Relaxed point defects in Sr4In2N (I41/amd)

Each is one defect in a periodic cell, named by the atoms that it adds and removes. Nearby atoms may have rearranged, and its site needn't be the most stable one. Unless it was free, the lattice is the bulk crystal's, which may come from another functional.

One In vacancy (In15N8Sr32), relaxed in r2SCAN:
55
Lattice="0 -10.4777 0 -10.4777 5.2389 0 -18.336 18.336 -15.334" pbc="T T T"
In -20.952 9.167 -14.299
In -26.195 14.411 -14.327
In -20.956 14.407 -14.287
In -26.19 19.639 -14.319
Sr -23.592 11.788 -14.037
Sr -18.336 11.889 -13.988
Sr -18.32 16.924 -13.998
Sr -23.575 17.026 -14.026
Sr -18.335 9.166 -11.681
N -18.333 6.576 -11.45
Sr -15.715 6.565 -11.475
Sr -23.612 9.168 -11.535
N -23.577 11.787 -11.524
Sr -20.959 11.765 -11.5
Sr -15.716 11.768 -11.484
Sr -23.536 14.405 -11.534
N -23.576 17.026 -11.522
Sr -20.954 17.045 -11.495
N -18.335 11.76 -11.45
Sr -18.34 14.407 -11.274
Sr -13.089 6.549 -9.018
Sr -18.341 11.551 -8.95
Sr -13.095 11.787 -9.017
Sr -18.337 6.784 -8.947
In -15.736 3.931 -8.686
In -10.659 3.929 -8.72
In -15.533 9.167 -8.718
In -10.455 9.166 -8.683
In -18.337 3.928 -6.695
In -13.099 3.928 -6.646
In -13.098 9.169 -6.645
Sr -15.667 1.308 -6.345
Sr -10.533 1.313 -6.346
Sr -10.534 6.545 -6.337
Sr -15.651 6.551 -6.344
Sr -10.512 -1.313 -3.865
Sr -5.203 -1.309 -3.87
N -5.249 -3.941 -3.841
Sr -13.098 1.31 -3.802
N -10.466 1.321 -3.846
N -5.25 1.322 -3.84
N -10.467 6.537 -3.832
Sr -13.095 6.551 -3.777
Sr -7.86 -3.806 -3.699
Sr -7.857 1.189 -3.724
Sr -10.509 3.935 -3.726
Sr -5.209 3.93 -3.73
Sr -10.495 -3.903 -1.263
Sr -5.212 -3.901 -1.292
Sr -10.497 1.283 -1.31
Sr -5.226 1.282 -1.293
In -7.866 3.929 -1.071
In -2.621 -6.547 -1.028
In -7.868 -1.307 -1.025
In -2.601 -1.309 -1.027

One N vacancy (In16N7Sr32), relaxed in r2SCAN:
55
Lattice="0 -10.4777 0 -10.4777 5.2389 0 -18.336 18.336 -15.334" pbc="T T T"
In -20.939 9.192 -14.28
In -26.21 14.431 -14.264
In -20.94 14.381 -14.28
In -26.21 19.62 -14.267
Sr -18.339 11.786 -14.246
Sr -23.626 11.788 -14.06
Sr -23.521 17.025 -14.06
Sr -18.339 17.027 -14.054
Sr -21.101 11.786 -11.567
Sr -15.571 11.786 -11.57
N -18.337 6.549 -11.498
Sr -15.694 6.549 -11.513
Sr -18.337 9.026 -11.458
Sr -23.575 9.167 -11.498
N -23.566 11.787 -11.503
Sr -23.574 14.406 -11.496
Sr -18.336 14.549 -11.461
N -23.583 17.027 -11.503
Sr -20.979 17.026 -11.509
Sr -13.112 6.547 -8.965
Sr -13.087 11.789 -8.965
Sr -18.334 6.549 -8.922
Sr -18.334 11.786 -8.774
In -15.735 3.914 -8.722
In -10.459 3.944 -8.707
In -15.737 9.184 -8.721
In -10.458 9.153 -8.739
In -13.104 9.167 -6.652
In -18.329 3.938 -6.601
In -13.092 3.929 -6.65
In -18.337 9.157 -6.599
Sr -15.671 1.311 -6.333
Sr -10.485 1.279 -6.349
Sr -15.709 6.548 -6.343
Sr -10.522 6.58 -6.339
Sr -7.856 -3.918 -3.862
Sr -10.475 3.93 -3.882
N -5.234 -3.928 -3.828
Sr -10.472 -1.308 -3.778
Sr -5.23 -1.307 -3.815
Sr -13.094 1.3 -3.802
N -10.48 1.309 -3.837
Sr -7.856 1.301 -3.84
N -5.237 1.31 -3.829
Sr -5.255 3.93 -3.818
N -10.482 6.55 -3.837
Sr -13.104 6.562 -3.803
Sr -10.463 -3.98 -1.33
Sr -5.254 -3.929 -1.307
Sr -5.25 1.311 -1.305
Sr -10.466 1.363 -1.327
In -2.655 -6.546 -1.056
In -7.828 -1.308 -1.053
In -2.601 -1.307 -1.047
In -7.881 3.931 -1.044
